Relaxed structures: Fm-3m ZrB12(111) on C2/m NbAs2(10-1)

4 cells of ZrB12(111) on 3 of NbAs2(10-1), with [1-21] along [101]; the film is strained by −2.2% and −3.2% in the plane and +0.4% along its normal. The learned potential PET-MAD placed the film on the substrate, for up to three pairs of terminations. DFT then relaxed up to 6 Å on each side of the interface, with the rest of the substrate held and the rest of the film rigid, and the same atoms of each slab alone.

The interface (48 As, 144 B, 24 Nb and 12 Zr atoms), relaxed in r2SCAN+rVV10:
228
Lattice="0 8.7606 0 -10.2135 0 0 0 0 40.32" pbc="T T F"
As -10.212 8.428 6.851
As -6.808 8.428 6.851
As -3.403 8.428 6.851
As -6.809 3.318 7.332
As -3.405 3.318 7.332
As 0 3.318 7.332
Nb -8.516 1.438 7.999
Nb -5.111 1.438 7.999
Nb -1.707 1.438 7.999
Nb -8.512 7.22 8.521
Nb -5.108 7.22 8.521
Nb -1.703 7.22 8.521
As -10.211 5.174 8.878
As -6.807 5.174 8.878
As -3.403 5.174 8.878
As -6.811 0.16 9.712
As -3.407 0.16 9.712
As -0.002 0.16 9.712
As -8.513 2.635 10.375
As -5.109 2.635 10.375
As -1.704 2.635 10.375
As -8.513 6.361 11.025
As -5.109 6.361 11.025
As -1.704 6.361 11.025
Nb -6.811 4.376 11.515
Nb -3.407 4.376 11.515
Nb -0.002 4.376 11.515
Nb -6.809 1.377 12.102
Nb -3.405 1.377 12.102
Nb 0 1.377 12.102
As -8.511 8.159 12.633
As -5.107 8.159 12.633
As -1.702 8.159 12.633
As -8.511 3.121 13.278
As -5.107 3.121 13.278
As -1.702 3.121 13.278
As -6.809 5.562 13.995
As -3.405 5.562 13.995
As 0 5.562 13.995
As -6.809 0.524 14.64
As -3.405 0.524 14.64
As 0 0.524 14.64
Nb -8.511 7.306 15.171
Nb -5.107 7.306 15.171
Nb -1.702 7.306 15.171
Nb -8.511 4.344 15.747
Nb -5.107 4.352 15.724
Nb -1.702 4.352 15.724
As -6.788 2.364 16.199
As -3.405 2.38 16.162
As -0.021 2.364 16.199
As -3.405 6.094 16.949
As -10.198 6.073 16.96
As -6.825 6.073 16.96
As -8.51 8.491 17.583
As -5.101 8.451 17.68
As -1.709 8.451 17.68
As -8.512 3.469 18.285
As -5.11 3.528 18.257
As -1.701 3.527 18.256
Nb -3.405 1.519 18.598
Nb -6.784 1.519 18.667
Nb -0.027 1.519 18.668
Nb -3.405 7.229 19.544
Nb -10.15 7.363 19.493
Nb -6.874 7.363 19.495
As -5.064 5.287 20.031
As -1.745 5.287 20.029
As -8.512 0.455 20.341
As -5.06 0.936 20.458
As -1.751 0.937 20.459
As -8.511 4.691 20.484
B -5.97 2.411 21.74
B -0.84 2.411 21.739
B -5.231 4.054 21.729
B -1.578 4.054 21.728
B -8.511 6.622 21.742
B -10.05 3.83 21.768
B -6.973 3.829 21.767
B -3.405 6.881 21.778
B -9.426 8.037 21.824
B -7.598 8.038 21.825
B -4.283 8.37 21.848
B -2.527 8.37 21.848
Zr -3.405 1.965 22.665
Zr -5.942 6.321 22.708
Zr -0.867 6.321 22.709
Zr -8.512 1.959 22.758
B -4.301 4.394 23.127
B -2.509 4.393 23.126
B -6.011 1.497 23.19
B -0.798 1.497 23.19
B -9.382 4.291 23.25
B -7.641 4.292 23.249
B -8.511 5.796 23.216
B -3.404 5.907 23.165
B -10.177 8.713 23.183
B -6.847 8.714 23.183
B -5.104 8.75 23.251
B -1.706 8.751 23.252
B -5.098 1.958 24.645
B -1.714 1.958 24.643
B -4.266 3.369 24.604
B -2.546 3.369 24.602
B -9.333 0.481 24.656
B -7.692 0.481 24.656
B -4.225 0.473 24.69
B -2.587 0.473 24.69
B -10.2 1.969 24.69
B -6.826 1.969 24.688
B -9.38 3.377 24.723
B -7.646 3.377 24.721
B -5.13 4.849 24.662
B -1.681 4.848 24.663
B -6.772 4.863 24.664
B -0.039 4.863 24.664
B -9.378 6.345 24.666
B -7.646 6.345 24.668
B -4.268 6.338 24.653
B -2.543 6.338 24.654
B -5.094 7.745 24.683
B -1.717 7.745 24.684
B -10.207 7.758 24.67
B -6.817 7.758 24.671
B -10.189 0.97 26.123
B -6.833 0.971 26.121
B -5.088 0.992 26.123
B -1.72 0.992 26.121
B -3.404 3.849 26.083
B -8.511 3.871 26.147
B -9.391 5.359 26.118
B -7.631 5.359 26.119
B -4.275 5.362 26.112
B -2.535 5.362 26.114
B -5.951 8.239 26.123
B -0.858 8.239 26.123
Zr -5.958 3.396 26.817
Zr -0.852 3.396 26.817
Zr -8.512 7.776 26.817
Zr -3.405 7.776 26.817
B -9.381 1.436 27.511
B -7.641 1.437 27.508
B -4.274 1.436 27.511
B -2.534 1.437 27.508
B -8.512 2.935 27.509
B -3.405 2.935 27.509
B -10.194 5.817 27.508
B -6.827 5.816 27.511
B -5.088 5.817 27.508
B -1.721 5.816 27.511
B -5.959 7.316 27.509
B -0.852 7.316 27.509
B -9.375 0.449 28.959
B -7.65 0.45 28.957
B -4.268 0.449 28.959
B -2.544 0.45 28.957
B -6.781 1.935 28.958
B -5.135 1.936 28.959
B -1.675 1.935 28.958
B -0.028 1.936 28.959
B -9.373 3.422 28.957
B -7.651 3.421 28.959
B -4.267 3.422 28.957
B -2.544 3.421 28.959
B -10.204 4.83 28.957
B -6.821 4.829 28.959
B -5.097 4.83 28.957
B -1.715 4.829 28.959
B -9.335 6.315 28.958
B -7.688 6.316 28.959
B -4.228 6.315 28.958
B -2.582 6.316 28.959
B -10.204 7.801 28.959
B -6.82 7.802 28.957
B -5.098 7.801 28.959
B -1.713 7.802 28.957
B -8.514 0.938 30.385
B -3.407 0.938 30.385
B -9.372 2.445 30.424
B -7.634 2.434 30.432
B -4.266 2.445 30.424
B -2.527 2.434 30.432
B -5.96 5.318 30.385
B -0.853 5.318 30.385
B -10.187 6.814 30.432
B -6.819 6.825 30.424
B -5.081 6.814 30.432
B -1.712 6.825 30.424
Zr -5.962 0.464 30.983
Zr -0.855 0.464 30.983
Zr -8.515 4.845 30.983
Zr -3.408 4.845 30.983
B -5.96 4.355 31.727
B -0.854 4.355 31.727
B -8.514 8.735 31.727
B -3.407 8.735 31.727
B -10.146 2.922 31.864
B -6.864 2.905 31.883
B -5.039 2.922 31.864
B -1.757 2.905 31.883
B -9.417 7.285 31.883
B -7.593 7.303 31.864
B -4.31 7.285 31.883
B -2.486 7.303 31.864
B -9.503 0.085 33.111
B -4.396 0.085 33.111
B -6.949 4.465 33.111
B -1.843 4.465 33.111
B -7.609 0.084 33.187
B -2.502 0.084 33.187
B -6.851 1.585 33.237
B -5.181 1.6 33.156
B -1.744 1.585 33.237
B -0.074 1.6 33.156
B -10.162 4.464 33.187
B -5.056 4.464 33.187
B -9.404 5.965 33.237
B -7.735 5.981 33.156
B -4.297 5.965 33.237
B -2.628 5.981 33.156
B -9.406 2.999 33.529
B -7.713 3.018 33.505
B -4.299 2.999 33.529
B -2.606 3.018 33.505
B -6.853 7.379 33.529
B -5.159 7.398 33.505
B -1.746 7.379 33.529
B -0.053 7.398 33.505

The strained slab of Fm-3m ZrB12(111) alone (144 B and 12 Zr atoms), relaxed in r2SCAN+rVV10:
156
Lattice="0 8.7606 0 -10.2135 0 0 0 0 25.6" pbc="T T F"
B -5.953 2.435 6.992
B -0.846 2.434 6.992
B -6.755 3.82 6.982
B -5.158 3.825 6.986
B -1.648 3.82 6.983
B -0.051 3.825 6.986
B -8.506 6.815 6.992
B -3.4 6.815 6.992
B -9.308 8.2 6.982
B -7.712 8.206 6.986
B -4.201 8.2 6.982
B -2.605 8.206 6.986
Zr -8.51 1.884 7.754
Zr -3.403 1.884 7.754
Zr -5.956 6.264 7.754
Zr -0.849 6.264 7.754
B -5.952 1.416 8.284
B -0.846 1.416 8.284
B -9.365 4.318 8.282
B -7.653 4.316 8.28
B -4.258 4.318 8.282
B -2.546 4.316 8.28
B -8.506 5.796 8.284
B -3.399 5.796 8.284
B -10.206 8.696 8.28
B -6.812 8.698 8.282
B -5.099 8.696 8.28
B -1.705 8.698 8.282
B -9.333 0.433 9.737
B -7.686 0.433 9.738
B -4.226 0.433 9.737
B -2.58 0.433 9.738
B -10.198 1.916 9.742
B -6.82 1.915 9.739
B -5.091 1.916 9.742
B -1.714 1.915 9.739
B -9.371 3.326 9.742
B -7.648 3.325 9.739
B -4.265 3.326 9.742
B -2.541 3.325 9.739
B -6.779 4.813 9.737
B -5.133 4.813 9.738
B -1.673 4.813 9.737
B -0.026 4.814 9.738
B -9.374 6.295 9.74
B -7.644 6.296 9.742
B -4.267 6.295 9.739
B -2.537 6.296 9.742
B -10.201 7.705 9.739
B -6.818 7.706 9.742
B -5.094 7.705 9.739
B -1.711 7.706 9.742
B -10.187 0.931 11.195
B -6.829 0.931 11.193
B -5.08 0.931 11.195
B -1.722 0.931 11.193
B -8.508 3.807 11.195
B -3.401 3.807 11.195
B -9.382 5.311 11.193
B -7.634 5.311 11.195
B -4.275 5.311 11.193
B -2.527 5.311 11.195
B -5.954 8.187 11.195
B -0.847 8.187 11.195
Zr -5.955 3.345 11.892
Zr -0.848 3.345 11.892
Zr -8.508 7.725 11.892
Zr -3.401 7.725 11.892
B -9.377 1.384 12.585
B -7.637 1.386 12.582
B -4.27 1.384 12.585
B -2.531 1.386 12.582
B -8.508 2.884 12.584
B -3.402 2.884 12.584
B -10.191 5.766 12.582
B -6.824 5.765 12.585
B -5.084 5.766 12.582
B -1.717 5.765 12.585
B -5.955 7.264 12.584
B -0.848 7.264 12.584
B -9.371 0.397 14.035
B -7.647 0.399 14.032
B -4.264 0.397 14.035
B -2.54 0.399 14.032
B -6.778 1.884 14.033
B -5.131 1.885 14.034
B -1.671 1.884 14.033
B -0.025 1.885 14.034
B -9.37 3.371 14.032
B -7.647 3.369 14.034
B -4.263 3.371 14.032
B -2.54 3.369 14.034
B -10.2 4.779 14.032
B -6.817 4.778 14.035
B -5.093 4.779 14.032
B -1.711 4.778 14.035
B -9.331 6.264 14.033
B -7.685 6.265 14.034
B -4.224 6.264 14.033
B -2.578 6.265 14.034
B -10.2 7.75 14.034
B -5.094 7.75 14.034
B -6.816 7.751 14.032
B -1.71 7.751 14.032
B -8.51 0.886 15.46
B -3.403 0.886 15.46
B -9.369 2.394 15.499
B -7.63 2.382 15.507
B -4.262 2.394 15.499
B -2.523 2.382 15.507
B -5.956 5.266 15.46
B -0.85 5.266 15.46
B -10.184 6.763 15.507
B -6.815 6.774 15.499
B -5.077 6.763 15.507
B -1.709 6.774 15.499
Zr -5.958 0.413 16.058
Zr -0.851 0.413 16.058
Zr -8.511 4.793 16.058
Zr -3.404 4.793 16.058
B -5.957 4.303 16.802
B -0.85 4.303 16.802
B -8.51 8.684 16.802
B -3.403 8.684 16.802
B -10.142 2.871 16.939
B -5.035 2.871 16.939
B -7.589 7.251 16.939
B -2.482 7.251 16.939
B -6.86 2.853 16.958
B -1.753 2.853 16.958
B -9.413 7.234 16.958
B -4.306 7.234 16.958
B -9.499 0.033 18.186
B -4.392 0.033 18.186
B -5.177 1.549 18.231
B -0.071 1.549 18.231
B -6.945 4.414 18.186
B -1.839 4.414 18.186
B -7.731 5.929 18.231
B -2.624 5.929 18.231
B -7.605 0.033 18.262
B -2.499 0.033 18.262
B -6.847 1.534 18.312
B -1.74 1.534 18.312
B -10.159 4.413 18.262
B -5.052 4.413 18.262
B -9.4 5.914 18.312
B -4.293 5.914 18.312
B -9.402 2.948 18.604
B -4.295 2.948 18.604
B -7.709 2.967 18.58
B -2.602 2.967 18.58
B -6.849 7.328 18.604
B -5.156 7.347 18.58
B -1.742 7.328 18.604
B -0.049 7.347 18.58

The interface (48 As, 144 B, 24 Nb and 12 Zr atoms), relaxed in r2SCAN+rVV10:
228
Lattice="0 8.7606 0 -10.2135 0 0 0 0 40.32" pbc="T T F"
As -10.212 8.428 6.938
As -6.808 8.428 6.938
As -3.403 8.428 6.938
As -6.809 3.318 7.419
As -3.405 3.318 7.419
As 0 3.318 7.419
Nb -8.516 1.438 8.085
Nb -5.111 1.438 8.085
Nb -1.707 1.438 8.085
Nb -8.512 7.22 8.607
Nb -5.108 7.22 8.607
Nb -1.703 7.22 8.607
As -10.211 5.174 8.965
As -6.807 5.174 8.965
As -3.403 5.174 8.965
As -6.811 0.16 9.799
As -3.407 0.16 9.799
As -0.002 0.16 9.799
As -8.513 2.635 10.461
As -5.109 2.635 10.461
As -1.704 2.635 10.461
As -8.513 6.361 11.112
As -5.109 6.361 11.112
As -1.704 6.361 11.112
Nb -6.811 4.376 11.602
Nb -3.407 4.376 11.602
Nb -0.002 4.376 11.602
Nb -6.809 1.377 12.188
Nb -3.405 1.377 12.188
Nb 0 1.377 12.188
As -8.511 8.159 12.72
As -5.107 8.159 12.72
As -1.702 8.159 12.72
As -8.511 3.121 13.364
As -5.107 3.121 13.364
As -1.702 3.121 13.364
As -6.809 5.562 14.082
As -3.405 5.562 14.082
As 0 5.562 14.082
As -6.809 0.524 14.727
As -3.405 0.524 14.727
As 0 0.524 14.727
Nb -8.511 7.306 15.258
Nb -5.107 7.306 15.258
Nb -1.702 7.306 15.258
Nb -5.101 4.35 15.846
Nb -1.704 4.342 15.809
Nb -8.52 4.352 15.813
As -3.421 2.343 16.316
As -6.804 2.377 16.275
As -0.008 2.362 16.255
As -6.822 6.075 17.034
As -3.376 6.091 17.052
As -0.001 6.093 17.06
As -8.441 8.538 17.595
As -5.158 8.529 17.633
As -1.727 8.457 17.75
As -8.534 3.434 18.34
As -1.713 3.391 18.296
As -5.084 3.444 18.409
Nb -10.183 1.463 18.705
Nb -6.828 1.499 18.716
Nb -3.46 1.415 18.779
Nb -6.966 7.191 19.593
Nb -3.159 7.223 19.91
As -5.038 5.439 19.955
As -1.699 5.064 20.089
As -8.489 5.094 20.243
Nb -0.012 7.126 20.228
As -8.546 0.4 20.302
As -5.303 0.274 20.429
As -1.594 0.734 20.491
B -0.904 2.56 21.847
B -1.832 3.948 21.816
B -5.962 5.701 21.84
B -4.232 5.64 21.857
B -1.599 6.965 21.918
B -8.338 1.259 22.132
B -6.685 1.344 22.055
B -5.846 2.777 22.103
B -8.499 4.035 22.087
B -8.49 7.059 22.133
B -6.781 7.158 22.134
B -0.762 8.377 22.081
B -4.138 8.465 22.075
B -9.448 2.652 22.16
B -6.698 4.207 22.186
B -0.858 5.451 22.249
B -9.417 5.607 22.166
B -3.291 7.021 22.162
B -9.309 8.486 22.21
B -4.212 2.74 22.34
B -3.468 4.214 22.356
B -5.898 8.571 22.377
B -3.359 1.104 22.506
B -1.691 1.087 22.487
B -2.177 4.587 23.445
B -3.459 5.79 23.441
B -0.619 1.922 23.505
B -6.667 5.948 23.474
B -1.755 6.24 23.501
B -4.766 0.234 23.621
B -0.097 0.257 23.559
B -9.178 1.594 23.571
B -5.823 1.646 23.558
B -7.64 4.534 23.59
B -8.452 6.057 23.591
B -4.132 1.796 23.79
Zr -7.669 8.463 24.21
Zr -10.015 4.202 24.335
Zr -5.077 4.042 24.385
Zr -2.452 8.513 24.467
B -2.329 3.718 24.938
B -4.147 6.406 24.927
B -5.896 6.511 24.928
B -0.832 6.571 24.937
B -8.408 2.092 24.981
B -6.672 2.107 24.961
B -1.493 2.21 24.961
B -7.566 3.606 24.981
B -9.274 6.567 24.965
B -4.92 7.979 24.968
B -10.165 8.075 24.957
B -3.239 2.253 25.06
B -8.41 1.162 26.43
B -6.685 1.163 26.427
B -3.303 1.162 26.43
B -1.579 1.163 26.427
B -9.277 2.649 26.429
B -5.816 2.648 26.428
B -4.17 2.649 26.429
B -0.71 2.648 26.428
B -8.409 4.135 26.427
B -6.686 4.134 26.429
B -3.302 4.135 26.427
B -1.579 4.134 26.429
B -9.239 5.543 26.427
B -5.856 5.542 26.43
B -4.132 5.543 26.427
B -0.75 5.542 26.43
B -8.37 7.028 26.428
B -6.724 7.029 26.429
B -3.263 7.028 26.428
B -1.617 7.029 26.429
B -9.239 8.514 26.429
B -5.855 8.515 26.427
B -4.133 8.514 26.429
B -0.748 8.515 26.427
B -7.548 1.649 27.878
B -2.441 1.649 27.878
B -8.416 3.15 27.877
B -6.676 3.145 27.879
B -3.309 3.15 27.877
B -1.569 3.145 27.879
B -10.101 6.029 27.878
B -4.994 6.029 27.878
B -9.229 7.526 27.879
B -5.862 7.53 27.877
B -4.122 7.526 27.879
B -0.756 7.53 27.877
Zr -10.1 1.189 28.569
Zr -4.994 1.189 28.569
Zr -7.547 5.569 28.569
Zr -2.44 5.569 28.569
B -7.547 0.725 29.257
B -2.441 0.725 29.257
B -9.228 3.607 29.257
B -5.864 3.605 29.259
B -4.121 3.607 29.257
B -0.757 3.605 29.259
B -10.101 5.106 29.257
B -4.994 5.106 29.257
B -8.417 7.985 29.259
B -6.674 7.988 29.257
B -3.31 7.985 29.259
B -1.568 7.988 29.257
B -8.409 1.205 30.708
B -6.689 1.204 30.711
B -3.303 1.205 30.708
B -1.582 1.204 30.711
B -9.239 2.619 30.708
B -5.86 2.618 30.711
B -4.132 2.619 30.708
B -0.753 2.618 30.711
B -8.37 4.1 30.711
B -6.725 4.101 30.711
B -3.264 4.1 30.711
B -1.618 4.101 30.711
B -9.242 5.584 30.711
B -5.856 5.585 30.708
B -4.135 5.584 30.711
B -0.749 5.585 30.708
B -8.413 6.999 30.711
B -6.685 7 30.708
B -3.306 6.999 30.711
B -1.579 7 30.708
B -9.278 8.481 30.711
B -5.817 8.481 30.711
B -4.172 8.481 30.711
B -0.71 8.481 30.711
B -8.404 0.211 32.164
B -6.691 0.206 32.166
B -3.297 0.211 32.164
B -1.584 0.206 32.166
B -10.102 3.111 32.165
B -4.995 3.111 32.165
B -9.244 4.586 32.166
B -5.85 4.591 32.164
B -4.137 4.586 32.166
B -0.744 4.591 32.164
B -7.548 7.492 32.165
B -2.442 7.492 32.165
Zr -7.55 2.639 32.659
Zr -2.443 2.639 32.659
Zr -10.103 7.019 32.659
Zr -4.996 7.019 32.659
B -9.297 0.71 33.465
B -5.793 0.709 33.461
B -4.191 0.71 33.465
B -0.686 0.709 33.461
B -10.098 2.094 33.464
B -4.991 2.094 33.464
B -8.346 5.089 33.461
B -6.744 5.09 33.465
B -3.239 5.089 33.461
B -1.637 5.09 33.465
B -7.544 6.474 33.464
B -2.438 6.474 33.464

The strained slab of Fm-3m ZrB12(111) alone (144 B and 12 Zr atoms), relaxed in r2SCAN+rVV10:
156
Lattice="0 8.7606 0 -10.2135 0 0 0 0 25.6" pbc="T T F"
B -8.4 1.608 7.016
B -3.293 1.608 7.016
B -5.847 5.988 7.016
B -0.74 5.988 7.016
B -6.726 1.569 7.055
B -1.619 1.569 7.055
B -9.28 5.949 7.055
B -4.173 5.949 7.055
B -9.182 0.147 7.307
B -4.075 0.147 7.307
B -5.882 3.047 7.334
B -0.775 3.047 7.334
B -6.628 4.528 7.307
B -1.522 4.528 7.307
B -8.435 7.427 7.334
B -3.328 7.427 7.334
B -5.966 0.135 7.39
B -0.86 0.135 7.39
B -9.308 2.993 7.416
B -4.202 2.993 7.416
B -8.52 4.515 7.39
B -3.413 4.515 7.39
B -6.755 7.374 7.416
B -1.648 7.374 7.416
B -9.135 1.663 8.621
B -5.856 1.73 8.602
B -4.028 1.663 8.621
B -0.749 1.73 8.602
B -6.581 6.044 8.621
B -1.474 6.044 8.621
B -8.409 6.11 8.602
B -3.303 6.11 8.602
B -10.086 0.239 8.786
B -4.98 0.239 8.786
B -7.533 4.619 8.786
B -2.426 4.619 8.786
Zr -10.069 4.195 9.482
Zr -4.962 4.195 9.482
Zr -7.515 8.576 9.482
Zr -2.409 8.576 9.482
B -8.37 2.145 10.093
B -3.263 2.145 10.093
B -6.621 2.179 10.087
B -1.514 2.179 10.087
B -7.524 3.665 10.139
B -2.417 3.665 10.139
B -5.817 6.525 10.093
B -0.71 6.525 10.093
B -9.175 6.559 10.087
B -4.068 6.559 10.087
B -10.078 8.045 10.139
B -4.971 8.045 10.139
B -8.371 1.191 11.567
B -6.647 1.192 11.564
B -3.265 1.191 11.567
B -1.54 1.192 11.564
B -9.239 2.678 11.566
B -5.778 2.678 11.565
B -4.132 2.678 11.566
B -0.671 2.678 11.565
B -8.37 4.165 11.564
B -6.648 4.163 11.566
B -3.264 4.165 11.564
B -1.541 4.163 11.566
B -9.201 5.573 11.564
B -5.818 5.572 11.567
B -4.094 5.573 11.564
B -0.711 5.572 11.567
B -8.332 7.058 11.565
B -6.685 7.059 11.566
B -3.225 7.058 11.565
B -1.579 7.059 11.566
B -9.201 8.544 11.566
B -5.817 8.545 11.564
B -4.094 8.544 11.566
B -0.71 8.545 11.564
B -7.509 1.679 13.015
B -2.403 1.679 13.015
B -8.378 3.179 13.014
B -6.637 3.175 13.016
B -3.271 3.179 13.014
B -1.531 3.175 13.016
B -10.063 6.059 13.015
B -4.956 6.059 13.015
B -9.191 7.555 13.016
B -5.824 7.56 13.014
B -4.084 7.555 13.016
B -0.718 7.56 13.014
Zr -10.062 1.218 13.706
Zr -4.955 1.218 13.706
Zr -7.509 5.599 13.706
Zr -2.402 5.599 13.706
B -7.509 0.755 14.395
B -2.402 0.755 14.395
B -9.19 3.637 14.394
B -5.825 3.635 14.396
B -4.083 3.637 14.394
B -0.719 3.635 14.396
B -10.063 5.135 14.395
B -4.956 5.135 14.395
B -8.379 8.015 14.396
B -6.636 8.017 14.394
B -3.272 8.015 14.396
B -1.529 8.017 14.394
B -8.371 1.235 15.845
B -6.65 1.234 15.848
B -3.264 1.235 15.845
B -1.544 1.234 15.848
B -9.201 2.649 15.845
B -5.822 2.648 15.848
B -4.094 2.649 15.845
B -0.715 2.648 15.848
B -8.332 4.13 15.848
B -6.687 4.13 15.848
B -3.225 4.13 15.848
B -1.58 4.13 15.848
B -9.204 5.614 15.848
B -5.818 5.615 15.845
B -4.097 5.614 15.848
B -0.711 5.615 15.845
B -8.375 7.028 15.848
B -6.647 7.029 15.845
B -3.268 7.028 15.848
B -1.54 7.029 15.845
B -9.24 8.511 15.848
B -5.779 8.51 15.848
B -4.133 8.511 15.848
B -0.672 8.51 15.848
B -8.365 0.241 17.301
B -6.653 0.235 17.303
B -3.259 0.241 17.301
B -1.546 0.235 17.303
B -10.064 3.141 17.302
B -4.957 3.141 17.302
B -9.206 4.616 17.303
B -5.812 4.621 17.301
B -4.099 4.616 17.303
B -0.705 4.621 17.301
B -7.51 7.521 17.302
B -2.404 7.521 17.302
Zr -7.511 2.669 17.796
Zr -2.405 2.669 17.796
Zr -10.065 7.049 17.796
Zr -4.958 7.049 17.796
B -9.259 0.739 18.602
B -5.755 0.739 18.598
B -4.153 0.739 18.602
B -0.648 0.739 18.598
B -10.06 2.123 18.601
B -4.953 2.123 18.601
B -8.308 5.119 18.598
B -6.706 5.12 18.602
B -3.201 5.119 18.598
B -1.599 5.12 18.602
B -7.506 6.503 18.601
B -2.4 6.503 18.601
